Relaxed structures: V4InAlC2

Hydrostatic pressure was applied to V4InAlC2. The atoms and the lattice relaxed at each pressure.

V4InAlC2 (P-6m2), relaxed in PBEsol (VASP):
{"group": "P-6m2", "cell": {"a": 2.937, "c": 13.23}, "sites": [["Al", "1b", 0, 0, 0.5], ["C", "2h", "1/3", "2/3", 0.2566], ["In", "1e", "2/3", "1/3", 0], ["V", "2g", 0, 0, 0.1759], ["V", "2i", "2/3", "1/3", 0.3388]]}

V4InAlC2 (P-6m2), relaxed in SOGGA (VASP):
{"group": "P-6m2", "cell": {"a": 2.927, "c": 13.224}, "sites": [["Al", "1b", 0, 0, 0.5], ["C", "2h", "1/3", "2/3", 0.2565], ["In", "1e", "2/3", "1/3", 0], ["V", "2g", 0, 0, 0.1756], ["V", "2i", "2/3", "1/3", 0.3387]]}

V4InAlC2 (P-6m2), at 3 GPa, relaxed in r2SCAN (VASP):
{"group": "P-6m2", "cell": {"a": 2.934, "c": 13.257}, "sites": [["Al", "1b", 0, 0, 0.5], ["C", "2h", "1/3", "2/3", 0.257], ["In", "1e", "2/3", "1/3", 0], ["V", "2g", 0, 0, 0.1757], ["V", "2i", "2/3", "1/3", 0.3401]]}

V4InAlC2 (P-6m2), at 3 GPa, relaxed in PBEsol (VASP):
{"group": "P-6m2", "cell": {"a": 2.921, "c": 13.158}, "sites": [["Al", "1b", 0, 0, 0.5], ["C", "2h", "1/3", "2/3", 0.2567], ["In", "1e", "2/3", "1/3", 0], ["V", "2g", 0, 0, 0.1754], ["V", "2i", "2/3", "1/3", 0.3393]]}

V4InAlC2 (P-6m2), at 3 GPa, relaxed in SOGGA (VASP):
{"group": "P-6m2", "cell": {"a": 2.911, "c": 13.154}, "sites": [["Al", "1b", 0, 0, 0.5], ["C", "2h", "1/3", "2/3", 0.2565], ["In", "1e", "2/3", "1/3", 0], ["V", "2g", 0, 0, 0.1751], ["V", "2i", "2/3", "1/3", 0.3392]]}

V4InAlC2 (P-6m2), at 6 GPa, relaxed in r2SCAN (VASP):
{"group": "P-6m2", "cell": {"a": 2.919, "c": 13.193}, "sites": [["Al", "1b", 0, 0, 0.5], ["C", "2h", "1/3", "2/3", 0.257], ["In", "1e", "2/3", "1/3", 0], ["V", "2g", 0, 0, 0.1751], ["V", "2i", "2/3", "1/3", 0.3406]]}

V4InAlC2 (P-6m2), at 6 GPa, relaxed in PBEsol (VASP):
{"group": "P-6m2", "cell": {"a": 2.906, "c": 13.092}, "sites": [["Al", "1b", 0, 0, 0.5], ["C", "2h", "1/3", "2/3", 0.2567], ["In", "1e", "2/3", "1/3", 0], ["V", "2g", 0, 0, 0.1749], ["V", "2i", "2/3", "1/3", 0.3398]]}

V4InAlC2 (P-6m2), at 6 GPa, relaxed in SOGGA (VASP):
{"group": "P-6m2", "cell": {"a": 2.897, "c": 13.09}, "sites": [["Al", "1b", 0, 0, 0.5], ["C", "2h", "1/3", "2/3", 0.2566], ["In", "1e", "2/3", "1/3", 0], ["V", "2g", 0, 0, 0.1747], ["V", "2i", "2/3", "1/3", 0.3397]]}

V4InAlC2 (P-6m2), at 9 GPa, relaxed in r2SCAN (VASP):
{"group": "P-6m2", "cell": {"a": 2.904, "c": 13.135}, "sites": [["Al", "1b", 0, 0, 0.5], ["C", "2h", "1/3", "2/3", 0.257], ["In", "1e", "2/3", "1/3", 0], ["V", "2g", 0, 0, 0.1747], ["V", "2i", "2/3", "1/3", 0.341]]}

V4InAlC2 (P-6m2), at 9 GPa, relaxed in PBEsol (VASP):
{"group": "P-6m2", "cell": {"a": 2.892, "c": 13.033}, "sites": [["Al", "1b", 0, 0, 0.5], ["C", "2h", "1/3", "2/3", 0.2568], ["In", "1e", "2/3", "1/3", 0], ["V", "2g", 0, 0, 0.1745], ["V", "2i", "2/3", "1/3", 0.3403]]}

V4InAlC2 (P-6m2), at 9 GPa, relaxed in SOGGA (VASP):
{"group": "P-6m2", "cell": {"a": 2.883, "c": 13.031}, "sites": [["Al", "1b", 0, 0, 0.5], ["C", "2h", "1/3", "2/3", 0.2566], ["In", "1e", "2/3", "1/3", 0], ["V", "2g", 0, 0, 0.1743], ["V", "2i", "2/3", "1/3", 0.3402]]}
